Relaxed crystal structures

InAs (Fm-3m), relaxed in r2SCAN:
{"group": "Fm-3m", "cell": {"a": 5.685}, "sites": [["In", "4a", 0, 0, 0], ["As", "4b", 0.5, 0.5, 0.5]]}

TlAs (Fm-3m), relaxed in r2SCAN:
{"group": "Fm-3m", "cell": {"a": 5.837}, "sites": [["Tl", "4a", 0, 0, 0], ["As", "4b", 0.5, 0.5, 0.5]]}

TlAs (F-43m), relaxed in r2SCAN:
{"group": "F-43m", "cell": {"a": 6.266}, "sites": [["Tl", "4a", 0, 0, 0], ["As", "4c", 0.25, 0.25, 0.25]]}

Li2RhAs (F-43m), relaxed in r2SCAN:
{"group": "F-43m", "cell": {"a": 5.921}, "sites": [["As", "4a", 0, 0, 0], ["Rh", "4c", 0.25, 0.25, 0.25], ["Li", "4b", 0.5, 0.5, 0.5], ["Li", "4d", 0.75, 0.75, 0.75]]}

NaSn2As3 (P-3m1), relaxed in r2SCAN:
{"group": "P-3m1", "cell": {"a": 3.965, "c": 10.681}, "sites": [["Na", "1a", 0, 0, 0], ["As", "2d", "1/3", "2/3", 0.1958], ["Sn", "2d", "2/3", "1/3", 0.3304], ["As", "1b", 0, 0, 0.5]]}

TlAs (Cmcm), relaxed in r2SCAN:
{"group": "Cmcm", "cell": {"a": 4.925, "b": 12.444, "c": 3.672}, "sites": [["Tl", "4c", 0, 0.154, 0.25], ["As", "4c", 0, 0.4323, 0.25]]}

TlPbAs (P-3m1), relaxed in r2SCAN:
{"group": "P-3m1", "cell": {"a": 3.568, "c": 15.698}, "sites": [["As", "2d", "1/3", "2/3", 0.0442], ["Tl", "2c", 0, 0, 0.2294], ["Pb", "2d", "2/3", "1/3", 0.4134]]}

TlAs (R-3m), relaxed in r2SCAN:
{"group": "R-3m", "cell": {"a": 3.611, "c": 28.453}, "sites": [["Tl", "6c", 0, 0, 0.1181], ["As", "6c", 0, 0, 0.3578]]}

TlAs (R-3m), relaxed in r2SCAN:
{"group": "R-3m", "cell": {"a": 3.587, "c": 28.839}, "sites": [["Tl", "6c", 0, 0, 0.118], ["As", "6c", 0, 0, 0.309]]}

Tl3BiAs2 (P3m1), relaxed in r2SCAN:
{"group": "P3m1", "cell": {"a": 3.567, "c": 15.758}, "sites": [["As", "1b", "1/3", "2/3", 0.045], ["Tl", "1a", 0, 0, 0.2402], ["Bi", "1c", "2/3", "1/3", 0.4214], ["Tl", "1b", "1/3", "2/3", 0.5963], ["Tl", "1a", 0, 0, 0.7774], ["As", "1c", "2/3", "1/3", 0.9566]]}

TlAs (P21/m), relaxed in r2SCAN:
{"group": "P2_1/m", "cell": {"a": 5.049, "b": 3.635, "c": 6.461, "beta": 103.25}, "sites": [["Tl", "2e", 0.1797, 0.25, 0.2991], ["As", "2e", 0.3905, 0.25, 0.8789]]}

TlAs (P-3m1), relaxed in r2SCAN:
{"group": "P-3m1", "cell": {"a": 3.585, "c": 9.781}, "sites": [["As", "2d", "1/3", "2/3", 0.0717], ["Tl", "2d", "2/3", "1/3", 0.3572]]}

Tl3BiAs2 (R3m), relaxed in r2SCAN:
{"group": "R3m", "cell": {"a": 3.564, "c": 47.188}, "sites": [["As", "3a", 0, 0, 0.6817], ["Tl", "3a", 0, 0, 0.0785], ["Bi", "3a", 0, 0, 0.805], ["Tl", "3a", 0, 0, 0.198], ["Tl", "3a", 0, 0, 0.9266], ["As", "3a", 0, 0, 0.3188]]}

TlAs (R-3m), relaxed in PBE:
{"group": "R-3m", "cell": {"a": 3.646, "c": 28.702}, "sites": [["Tl", "6c", 0, 0, 0.1175], ["As", "6c", 0, 0, 0.358]]}

Li2RhAs (F-43m), relaxed in PBE:
{"group": "F-43m", "cell": {"a": 5.965}, "sites": [["As", "4a", 0, 0, 0], ["Rh", "4c", 0.25, 0.25, 0.25], ["Li", "4b", 0.5, 0.5, 0.5], ["Li", "4d", 0.75, 0.75, 0.75]]}

Li2IrAs (F-43m), relaxed in PBE:
{"group": "F-43m", "cell": {"a": 5.969}, "sites": [["As", "4a", 0, 0, 0], ["Ir", "4c", 0.25, 0.25, 0.25], ["Li", "4b", 0.5, 0.5, 0.5], ["Li", "4d", 0.75, 0.75, 0.75]]}
